Relaxed structures from a DFT study of these cases:
- the reaction N-H* + Hf(OtBu)4 → N-Hf(OtBu)3* + tBuOH (Hf(OtBu)4 = tetrakis(tert-butoxo)hafnium) on amorphous Si3N4 with 4.3 NH2 and 4.3 NH per nm²
- tetrakis(tert-butoxo)hafnium adsorbed on amorphous Si3N4 with 4.3 NH2 and 4.3 NH per nm²

They can include metastable forms and reference structures, such as a clean host or a free molecule. Learned potentials proposed many of the starting structures, and made any amorphous part.

A slab (H56N92Si62), relaxed in r2SCAN+rVV10 with the first 78 atoms held:
210
Lattice="14.8504 0 0 -0.2059 15.6823 0 0 0 32.5" pbc="T T F"
H 13.02 4.703 6
H 5.492 12.544 6
H 11.577 2.737 6.169
H 2.224 5.796 6.18
H 4.048 10.578 6.169
H 9.546 13.637 6.18
H 4.895 0.087 6.398
H 6.408 2.757 6.418
H 12.217 7.928 6.398
H 13.73 10.598 6.418
H 0.223 4.558 6.589
H 7.545 12.399 6.589
H 4.157 3.87 6.727
H 11.479 11.711 6.727
H 0.017 7.137 6.786
H 7.34 14.978 6.786
Si 12.192 3.86 6.898
Si 4.664 11.701 6.898
H 9.923 7.277 7.009
H 2.395 15.118 7.009
H 13.265 0.943 7.179
H 5.736 8.784 7.179
N 12.342 7.451 7.282
N 4.814 15.292 7.282
H 1.965 1.413 7.474
N 8.97 2.868 7.483
N 0.587 4.529 7.536
Si 2.178 5.07 7.478
H 9.287 9.254 7.474
N 1.441 10.709 7.483
N 7.909 12.37 7.536
Si 9.501 12.911 7.478
N 3.631 4.099 7.553
H 8.647 6.42 7.608
H 5.314 6.986 7.606
N 10.953 11.94 7.553
H 1.118 14.262 7.608
H 12.636 14.827 7.606
Si 7.124 2.7 7.714
N 10.98 4.927 7.706
Si 14.446 10.541 7.714
N 3.452 12.768 7.706
N 5.484 6.014 7.828
N 12.807 13.855 7.828
Si 10.975 6.671 7.867
Si 13.918 7.426 7.882
Si 3.447 14.512 7.867
Si 6.389 15.267 7.882
N 8.33 5.551 8.019
N 0.802 13.392 8.019
N 13.073 3.293 8.275
N 5.545 11.134 8.275
N 2.119 1.667 8.433
Si 9.514 4.366 8.401
N 9.441 9.508 8.433
Si 1.986 12.207 8.401
N 6.909 1.189 8.522
Si 13.011 1.568 8.501
N 14.232 9.03 8.522
Si 5.483 9.409 8.501
Si 4.238 5.205 8.707
Si 11.56 13.046 8.707
Si 14.318 4.451 8.774
Si 6.811 5.541 8.783
N 2.79 6.118 8.839
Si 6.79 12.292 8.774
Si 14.133 13.382 8.783
N 10.112 13.959 8.839
Si 9.845 1.893 8.914
N 6.641 3.792 8.904
Si 2.317 9.735 8.914
N 13.963 11.633 8.904
N 11.346 1.037 8.985
N 3.818 8.878 8.985
N 14.023 6.166 9.137
N 6.495 14.007 9.137
N 10.729 7.092 9.543
N 3.201 14.934 9.543
Si 3.139 1.026 9.628
N 14.388 1.168 9.56
Si 0.962 2.193 9.616
Si 10.461 8.868 9.628
N 6.86 9.009 9.56
Si 8.285 10.035 9.616
N 9.862 3.391 9.788
Si 2.902 7.545 9.838
N 2.334 11.232 9.788
Si 10.224 15.386 9.838
N 9.028 0.709 9.891
N 1.499 8.55 9.891
N 4.623 1.684 9.999
Si 5.543 3.096 10.039
N 0.449 3.791 9.996
N 11.945 9.525 9.999
Si 12.865 10.937 10.039
N 7.771 11.632 9.996
Si 7.382 1.085 10.217
Si 14.704 8.926 10.217
N 4.678 4.534 10.343
N 6.42 6.386 10.316
N 12 12.375 10.343
N 13.742 14.227 10.316
N 2.148 1.866 10.808
Si 13.797 6.344 10.823
N 9.471 9.708 10.808
Si 6.269 14.185 10.823
Si 14.513 0.032 10.897
Si 6.985 7.873 10.897
N 6.79 2.483 11.094
Si 11.021 6.259 11.101
N 14.113 10.325 11.094
Si 3.493 14.101 11.101
N 6.357 0.112 11.254
N 12.507 5.325 11.269
N 13.679 7.953 11.254
N 4.979 13.166 11.269
Si 10.184 3.417 11.451
Si 5.72 5.369 11.511
N 3.517 7.37 11.458
Si 2.657 11.258 11.451
Si 13.043 13.21 11.511
N 10.839 15.211 11.458
Si 4.926 1.014 11.615
Si 0.704 4.341 11.618
N 0.392 5.976 11.591
N 8.426 7.309 11.617
Si 12.248 8.854 11.615
Si 8.027 12.182 11.619
N 7.715 13.817 11.591
N 0.898 15.151 11.617
N 11.71 2.663 11.835
N 9.952 5.095 11.76
N 4.183 10.505 11.834
N 2.425 12.936 11.76
N 11.074 7.672 12.142
N 3.546 15.513 12.142
N 2.308 4.33 12.238
N 9.631 12.171 12.238
N 13.689 0.747 12.264
Si 11.938 0.948 12.274
Si 2.691 2.664 12.261
N 6.161 8.588 12.265
Si 4.41 8.789 12.274
Si 10.013 10.505 12.261
Si 12.738 3.984 12.398
N 7.163 4.753 12.377
Si 8.517 5.784 12.426
Si 5.21 11.825 12.398
N 14.486 12.594 12.377
Si 0.99 13.625 12.426
N 9.084 2.651 12.515
Si 7.446 3.069 12.541
Si 3.103 5.924 12.541
H 0.528 6.463 12.47
N 1.557 10.493 12.516
Si -0.081 10.91 12.541
Si 10.425 13.765 12.541
H 7.85 14.304 12.47
N 4.34 2.337 12.583
N 14.401 3.464 12.579
N 11.662 10.178 12.583
N 6.873 11.306 12.58
Si 2.143 0.118 12.84
Si 9.465 7.959 12.841
N 4.754 5.662 12.898
N 12.076 13.503 12.898
Si 14.695 1.882 13.223
H 9.498 2.064 13.231
Si 7.167 9.724 13.223
H 1.97 9.905 13.231
N 1.62 1.704 13.316
N 8.942 9.545 13.316
H 12.121 10.438 13.45
H 4.796 2.595 13.452
H 5.083 5.175 13.719
H 12.406 13.019 13.72
N 2.139 6.473 13.841
N 9.463 14.313 13.843
N 11.334 0.921 13.907
N 8.995 6.641 13.88
N 3.806 8.762 13.908
N 1.468 14.483 13.88
N 6.747 2.501 14.03
N 12.317 4.579 13.958
N 14.069 10.342 14.029
N 4.788 12.419 13.958
H 11.403 4.995 14.07
H 3.872 12.831 14.07
H 6.846 1.512 14.231
H 2.17 7.418 14.19
H 14.164 9.353 14.229
H 9.49 15.258 14.19
H 11.582 0.077 14.414
H 11.743 1.695 14.422
H 1.604 5.825 14.394
H 4.056 7.918 14.413
H 4.217 9.536 14.422
H 8.926 13.664 14.393
H 9.558 6.264 14.628
H 2.033 14.106 14.626
H 12.561 4.001 14.749
H 5.033 11.839 14.749
N 14.049 1.816 14.83
H 7.047 3.022 14.844
N 6.521 9.659 14.831
H 14.371 10.861 14.844
H 13.914 0.868 15.163
H 6.391 8.712 15.167
H 14.648 2.289 15.498
H 7.117 10.138 15.496

A slab (C16H92HfN92O4Si62), relaxed in r2SCAN+rVV10 with the first 78 atoms held:
267
Lattice="14.8504 0 0 -0.2059 15.6823 0 0 0 32.5" pbc="T T F"
H 13.02 4.703 6
H 5.492 12.544 6
H 11.577 2.737 6.169
H 2.224 5.796 6.18
H 4.048 10.578 6.169
H 9.546 13.637 6.18
H 4.895 0.087 6.398
H 6.408 2.757 6.418
H 12.217 7.928 6.398
H 13.73 10.598 6.418
H 0.223 4.558 6.589
H 7.545 12.399 6.589
H 4.157 3.87 6.727
H 11.479 11.711 6.727
H 0.017 7.137 6.786
H 7.34 14.978 6.786
Si 12.192 3.86 6.898
Si 4.664 11.701 6.898
H 9.923 7.277 7.009
H 2.395 15.118 7.009
H 13.265 0.943 7.178
H 5.736 8.784 7.178
N 12.342 7.451 7.282
N 4.814 15.292 7.282
H 1.965 1.413 7.474
N 8.97 2.868 7.483
N 0.587 4.529 7.536
Si 2.178 5.07 7.478
H 9.287 9.254 7.474
N 1.441 10.709 7.483
N 7.909 12.37 7.536
Si 9.501 12.911 7.478
N 3.631 4.099 7.553
H 8.647 6.42 7.608
H 5.314 6.986 7.606
N 10.953 11.94 7.553
H 1.118 14.262 7.608
H 12.636 14.827 7.606
Si 7.124 2.7 7.714
N 10.98 4.927 7.706
Si 14.446 10.541 7.714
N 3.452 12.768 7.706
N 5.484 6.014 7.828
N 12.807 13.855 7.828
Si 10.975 6.671 7.867
Si 13.918 7.426 7.882
Si 3.447 14.512 7.867
Si 6.389 15.267 7.882
N 8.33 5.551 8.019
N 0.802 13.392 8.019
N 13.073 3.293 8.276
N 5.545 11.134 8.276
N 2.119 1.667 8.433
Si 9.514 4.366 8.401
N 9.441 9.508 8.433
Si 1.986 12.207 8.401
N 6.909 1.189 8.522
Si 13.011 1.568 8.501
N 14.232 9.03 8.522
Si 5.483 9.41 8.501
Si 4.238 5.205 8.708
Si 11.56 13.046 8.708
Si 14.318 4.451 8.774
Si 6.811 5.541 8.783
N 2.79 6.118 8.84
Si 6.79 12.292 8.774
Si 14.133 13.382 8.783
N 10.112 13.959 8.84
Si 9.845 1.893 8.914
N 6.641 3.792 8.904
Si 2.317 9.734 8.914
N 13.964 11.633 8.904
N 11.346 1.037 8.985
N 3.818 8.878 8.985
N 14.023 6.166 9.137
N 6.495 14.007 9.137
N 10.729 7.092 9.543
N 3.201 14.934 9.543
Si 3.136 1.024 9.629
N 14.387 1.168 9.556
Si 0.962 2.19 9.611
Si 10.462 8.87 9.627
N 6.861 9.01 9.558
Si 8.285 10.036 9.616
N 9.875 3.392 9.792
Si 2.907 7.547 9.833
N 2.334 11.232 9.788
Si 10.224 15.386 9.843
N 9.027 0.712 9.893
N 1.501 8.548 9.891
N 4.617 1.686 9.997
Si 5.537 3.097 10.036
N 0.458 3.789 9.981
N 11.947 9.524 10
Si 12.867 10.937 10.041
N 7.771 11.632 9.995
Si 7.378 1.085 10.217
Si 14.707 8.927 10.217
N 4.677 4.538 10.343
N 6.421 6.388 10.315
N 12 12.374 10.344
N 13.738 14.226 10.317
N 2.142 1.863 10.81
Si 13.8 6.348 10.821
N 9.473 9.708 10.806
Si 6.267 14.184 10.823
Si 14.513 0.031 10.892
Si 6.99 7.875 10.894
N 6.775 2.482 11.094
Si 11.015 6.263 11.111
N 14.114 10.324 11.096
Si 3.491 14.099 11.101
N 6.353 0.112 11.252
N 12.514 5.331 11.3
N 13.679 7.954 11.257
N 4.976 13.167 11.268
N 3.538 7.369 11.442
Si 10.169 3.421 11.463
Si 5.718 5.376 11.512
Si 2.656 11.256 11.452
Si 13.039 13.209 11.514
N 10.84 15.21 11.462
Si 4.924 1.017 11.614
Si 0.722 4.35 11.591
N 0.397 5.977 11.568
N 8.435 7.312 11.607
Si 12.25 8.859 11.617
Si 8.026 12.185 11.617
N 7.713 13.819 11.591
N 0.894 15.148 11.616
N 9.951 5.095 11.776
N 4.184 10.505 11.835
N 2.421 12.935 11.76
N 11.686 2.673 11.914
N 3.542 15.515 12.139
N 2.315 4.334 12.224
N 11.08 7.672 12.152
N 9.632 12.172 12.229
N 13.691 0.763 12.254
Si 11.939 0.932 12.315
Si 2.689 2.666 12.26
N 6.169 8.59 12.263
Si 4.419 8.789 12.273
Si 10.014 10.508 12.259
Si 12.756 3.962 12.385
N 7.161 4.756 12.372
Si 8.511 5.793 12.433
H 0.602 6.484 12.426
Si 5.21 11.828 12.401
N 14.481 12.591 12.38
Si 0.985 13.622 12.429
N 9.063 2.648 12.512
Si 7.423 3.07 12.543
N 14.413 3.469 12.539
Si 3.107 5.932 12.52
N 1.556 10.488 12.514
Si -0.083 10.906 12.547
Si 10.42 13.764 12.548
H 7.844 14.3 12.475
N 4.33 2.333 12.588
N 11.664 10.183 12.583
N 6.873 11.309 12.579
Si 2.14 0.115 12.838
Si 9.462 7.965 12.843
N 4.75 5.665 12.904
N 12.074 13.509 12.902
Si 14.706 1.896 13.194
H 9.456 2.018 13.199
Si 7.168 9.729 13.226
H 1.971 9.913 13.238
N 1.61 1.702 13.316
N 8.944 9.551 13.314
H 4.796 2.613 13.447
H 12.112 10.423 13.461
H 5.07 5.163 13.721
N 2.072 6.523 13.742
H 12.405 13.025 13.725
N 11.39 0.841 13.929
N 8.982 6.656 13.878
N 3.81 8.754 13.903
N 9.441 14.278 13.853
N 1.462 14.485 13.88
N 6.708 2.505 14.02
N 14.072 10.336 14.034
N 4.786 12.427 13.956
N 12.417 4.474 14.063
H 2.164 7.458 14.108
H 3.881 12.86 14.067
H 6.745 1.507 14.193
H 12.758 5.429 14.176
H 11.419 4.526 14.266
H 1.562 5.883 14.331
H 14.187 9.354 14.257
H 9.488 15.199 14.255
H 4.061 7.913 14.413
H 4.211 9.53 14.422
H 8.916 13.605 14.386
H 11.357 15.672 14.445
H 11.343 1.64 14.574
H 9.519 6.266 14.637
H 2.011 14.113 14.641
H 7.071 2.973 14.842
N 6.515 9.669 14.828
H 14.333 10.879 14.848
H 5.027 11.857 14.755
N 14.106 1.846 14.853
H 9.209 3.906 14.919
H 13.48 1.057 14.988
H 2.457 4.132 15.127
H 6.399 8.726 15.181
H 9.028 1.415 15.283
H 12.581 7.379 15.325
H 0.049 1.707 15.475
H 7.088 10.175 15.494
O 11.254 2.711 16.038
C 9.27 4.034 16.004
H 2.163 2.705 16.115
H 14.108 6.857 16.085
Hf 13.122 3.572 16.241
C 2.41 3.769 16.156
H 9.855 4.926 16.23
H 1.803 6.515 16.154
O 0.106 4.413 16.292
C 13.147 7.343 16.264
C 9.172 1.552 16.356
H 8.26 4.179 16.403
H 10.451 7.183 16.48
C 9.975 2.828 16.628
H 3.4 3.873 16.609
H 13.319 8.374 16.586
H 9.699 0.679 16.745
H 12.387 15.61 16.741
H 8.188 1.599 16.833
O 12.245 5.214 16.916
H 0.227 0.134 16.975
C 1.351 4.528 16.959
C 1.748 6.002 17.111
C 12.356 6.559 17.318
C 10.954 7.157 17.45
O 13.569 2.274 17.639
H 2.727 6.079 17.589
H 1.026 6.528 17.737
C 12.484 0.122 17.812
H 11.004 8.181 17.827
C 0.095 0.333 18.042
H 11.513 0.583 17.97
C 10.084 3.051 18.139
H 10.352 6.562 18.139
C 13.607 1.036 18.308
H 0.996 2.882 18.315
H 10.691 3.935 18.339
H 12.304 14.845 18.335
H 0.936 0.931 18.391
C 1.269 3.931 18.365
H 10.551 2.196 18.628
H 9.093 3.195 18.579
H 14.036 6.138 18.6
H -0.079 15.055 18.562
C 13.057 6.608 18.674
H 2.23 4.03 18.876
H 0.506 4.441 18.956
H 13.183 7.634 19.027
H 12.47 6.055 19.41
C 13.449 1.303 19.804
H 12.5 1.806 19.994
H 14.254 1.954 20.15
H 13.477 0.375 20.379

A slab (C16H92HfN92O4Si62), relaxed in r2SCAN+rVV10 with the first 78 atoms held:
267
Lattice="14.8504 0 0 -0.2059 15.6823 0 0 0 32.5" pbc="T T F"
H 13.02 4.703 6
H 5.492 12.544 6
H 11.577 2.737 6.169
H 2.224 5.796 6.18
H 4.048 10.578 6.169
H 9.546 13.637 6.18
H 4.895 0.087 6.398
H 6.408 2.757 6.418
H 12.217 7.928 6.398
H 13.73 10.598 6.418
H 0.223 4.558 6.589
H 7.545 12.399 6.589
H 4.157 3.87 6.727
H 11.479 11.711 6.727
H 0.017 7.137 6.786
H 7.34 14.978 6.786
Si 12.192 3.86 6.898
Si 4.664 11.701 6.898
H 9.923 7.277 7.009
H 2.395 15.118 7.009
H 13.265 0.943 7.178
H 5.736 8.784 7.178
N 12.342 7.451 7.282
N 4.814 15.292 7.282
H 1.965 1.413 7.474
N 8.97 2.868 7.483
N 0.587 4.529 7.536
Si 2.178 5.07 7.478
H 9.287 9.254 7.474
N 1.441 10.709 7.483
N 7.909 12.37 7.536
Si 9.501 12.911 7.478
N 3.631 4.099 7.553
H 8.647 6.42 7.608
H 5.314 6.986 7.606
N 10.953 11.94 7.553
H 1.118 14.262 7.608
H 12.636 14.827 7.606
Si 7.124 2.7 7.714
N 10.98 4.927 7.706
Si 14.446 10.541 7.714
N 3.452 12.768 7.706
N 5.484 6.014 7.828
N 12.807 13.855 7.828
Si 10.975 6.671 7.867
Si 13.918 7.426 7.882
Si 3.447 14.512 7.867
Si 6.389 15.267 7.882
N 8.33 5.551 8.019
N 0.802 13.392 8.019
N 13.073 3.293 8.276
N 5.545 11.134 8.276
N 2.119 1.667 8.433
Si 9.514 4.366 8.401
N 9.441 9.508 8.433
Si 1.986 12.207 8.401
N 6.909 1.189 8.522
Si 13.011 1.568 8.501
N 14.232 9.03 8.522
Si 5.483 9.41 8.501
Si 4.238 5.205 8.708
Si 11.56 13.046 8.708
Si 14.318 4.451 8.774
Si 6.811 5.541 8.783
N 2.79 6.118 8.84
Si 6.79 12.292 8.774
Si 14.133 13.382 8.783
N 10.112 13.959 8.84
Si 9.845 1.893 8.914
N 6.641 3.792 8.904
Si 2.317 9.734 8.914
N 13.964 11.633 8.904
N 11.346 1.037 8.985
N 3.818 8.878 8.985
N 14.023 6.166 9.137
N 6.495 14.007 9.137
N 10.729 7.092 9.543
N 3.201 14.934 9.543
Si 3.14 1.028 9.628
N 14.387 1.168 9.559
Si 0.962 2.194 9.616
Si 10.462 8.866 9.626
N 6.863 9.007 9.552
Si 8.285 10.036 9.614
N 9.86 3.391 9.788
Si 2.904 7.546 9.839
N 2.338 11.232 9.787
Si 10.225 15.387 9.838
N 9.028 0.708 9.89
N 1.501 8.551 9.893
N 4.624 1.684 10
Si 5.545 3.095 10.041
N 0.448 3.79 9.996
N 11.945 9.524 9.994
Si 12.863 10.937 10.036
N 7.759 11.628 10.008
Si 7.382 1.085 10.217
Si 14.704 8.925 10.215
N 4.677 4.533 10.344
N 6.417 6.384 10.314
N 11.996 12.373 10.343
N 13.736 14.226 10.317
N 2.151 1.869 10.807
Si 13.8 6.342 10.824
N 9.474 9.711 10.803
Si 6.263 14.183 10.824
Si 14.51 0.032 10.895
Si 6.988 7.87 10.883
N 6.794 2.485 11.095
Si 11.025 6.257 11.098
N 14.104 10.322 11.094
Si 3.486 14.1 11.099
N 6.357 0.112 11.253
N 12.509 5.323 11.267
N 13.681 7.952 11.252
N 4.973 13.165 11.27
Si 10.183 3.415 11.451
Si 5.715 5.372 11.511
N 3.522 7.374 11.459
Si 2.654 11.261 11.452
Si 13.036 13.21 11.512
N 10.839 15.211 11.458
Si 4.925 1.011 11.616
Si 0.703 4.342 11.62
N 0.393 5.976 11.593
N 8.43 7.309 11.604
Si 12.254 8.857 11.61
Si 8.014 12.172 11.636
N 7.695 13.803 11.609
N 0.898 15.153 11.605
N 11.709 2.663 11.833
N 9.953 5.095 11.758
N 4.178 10.508 11.848
N 2.413 12.938 11.755
N 11.081 7.672 12.135
N 3.545 15.511 12.143
N 2.308 4.334 12.24
N 6.162 8.584 12.247
N 9.623 12.171 12.248
N 13.689 0.746 12.265
Si 11.939 0.949 12.275
Si 2.692 2.668 12.26
Si 4.418 8.792 12.279
Si 10.019 10.509 12.254
Si 12.737 3.984 12.399
N 7.159 4.757 12.377
Si 8.517 5.785 12.419
Si 5.202 11.833 12.412
N 14.48 12.593 12.377
Si 0.981 13.63 12.424
N 9.082 2.65 12.515
Si 7.445 3.072 12.544
Si 3.099 5.931 12.539
H 0.537 6.459 12.475
N 1.551 10.498 12.514
Si -0.09 10.909 12.54
Si 10.417 13.77 12.542
H 7.841 14.297 12.484
N 4.341 2.338 12.583
N 14.399 3.465 12.579
N 11.665 10.179 12.581
N 6.861 11.286 12.607
Si 2.137 0.123 12.834
Si 9.474 7.957 12.824
N 4.75 5.667 12.904
N 12.068 13.5 12.901
Si 14.694 1.884 13.223
H 9.5 2.083 13.245
Si 7.176 9.697 13.21
H 1.934 9.836 13.178
N 1.62 1.708 13.313
N 8.949 9.54 13.301
H 4.795 2.581 13.457
H 12.119 10.439 13.451
H 5.063 5.136 13.705
H 12.395 13.005 13.719
N 2.108 6.507 13.812
N 9.443 14.342 13.824
N 11.338 0.926 13.91
N 8.997 6.649 13.868
N 3.855 8.767 13.919
N 4.78 12.474 13.947
N 1.451 14.495 13.871
N 6.746 2.521 14.038
N 12.311 4.576 13.957
N 14.068 10.324 14.026
H 3.949 13.05 13.966
H 11.393 4.981 14.074
H 2.284 7.418 14.209
H 14.14 9.325 14.189
H 9.497 15.29 14.161
H 6.884 1.548 14.282
H 11.589 0.085 14.419
H 11.75 1.702 14.421
H 4.01 9.63 14.431
H 8.944 13.702 14.419
H 1.694 5.847 14.451
H 4.186 8.007 14.503
H 9.549 6.271 14.624
H 1.985 14.117 14.638
N 14.052 1.817 14.832
H 6.985 3.095 14.837
H 12.57 4.008 14.751
H 14.438 10.796 14.843
H 4.805 11.884 14.771
N 6.7 9.416 14.89
H 2.232 11.611 14.908
H 6.463 8.424 14.953
H 13.927 0.87 15.169
H 8.613 11.548 15.166
H 6.564 5.807 15.303
H 7.585 9.5 15.392
H 14.646 2.3 15.496
H 4.055 6.006 15.737
H 1.923 9.216 15.686
C 2.173 11.931 15.951
C 9.141 11.564 16.122
H 9.921 12.328 16.067
H 2.786 12.827 16.081
H 6.832 13.04 16.06
H 1.138 12.194 16.185
H 9.623 10.594 16.259
C 6.711 5.666 16.377
O 4.046 10.574 16.545
H 6.711 4.596 16.605
H 7.693 6.073 16.629
C 1.875 9.561 16.721
C 4.247 5.846 16.8
O 5.67 7.757 16.85
C 2.685 10.844 16.888
H 8.072 13.994 16.905
H 4.169 4.776 17.007
H 0.829 9.721 16.992
C 7.398 13.137 16.991
C 5.626 6.383 17.178
Hf 5.659 9.687 17.232
C 8.179 11.854 17.272
H 3.473 6.367 17.368
H 2.279 8.777 17.367
O 7.26 10.786 17.387
H 6.695 13.335 17.804
C 2.603 11.336 18.328
H 3.216 12.231 18.451
H 9.686 12.779 18.529
H 1.572 11.584 18.589
C 8.958 11.967 18.58
C 5.872 6.207 18.672
H 9.491 11.035 18.778
H 6.864 6.58 18.933
H 5.812 5.153 18.956
H 2.969 10.571 19.011
O 5.233 9.573 19.112
H 5.132 6.771 19.241
H 8.282 12.161 19.414
H 6.139 11.857 20.019
H 7.651 9.797 20.127
C 5.522 9.842 20.473
H 4.448 11.722 20.524
H 6.965 8.242 20.631
C 5.457 11.351 20.704
C 6.923 9.321 20.786
H 3.48 9.481 21.088
H 4.522 8.052 21.158
C 4.483 9.128 21.333
H 5.74 11.602 21.728
H 7.196 9.533 21.822
H 4.664 9.313 22.393
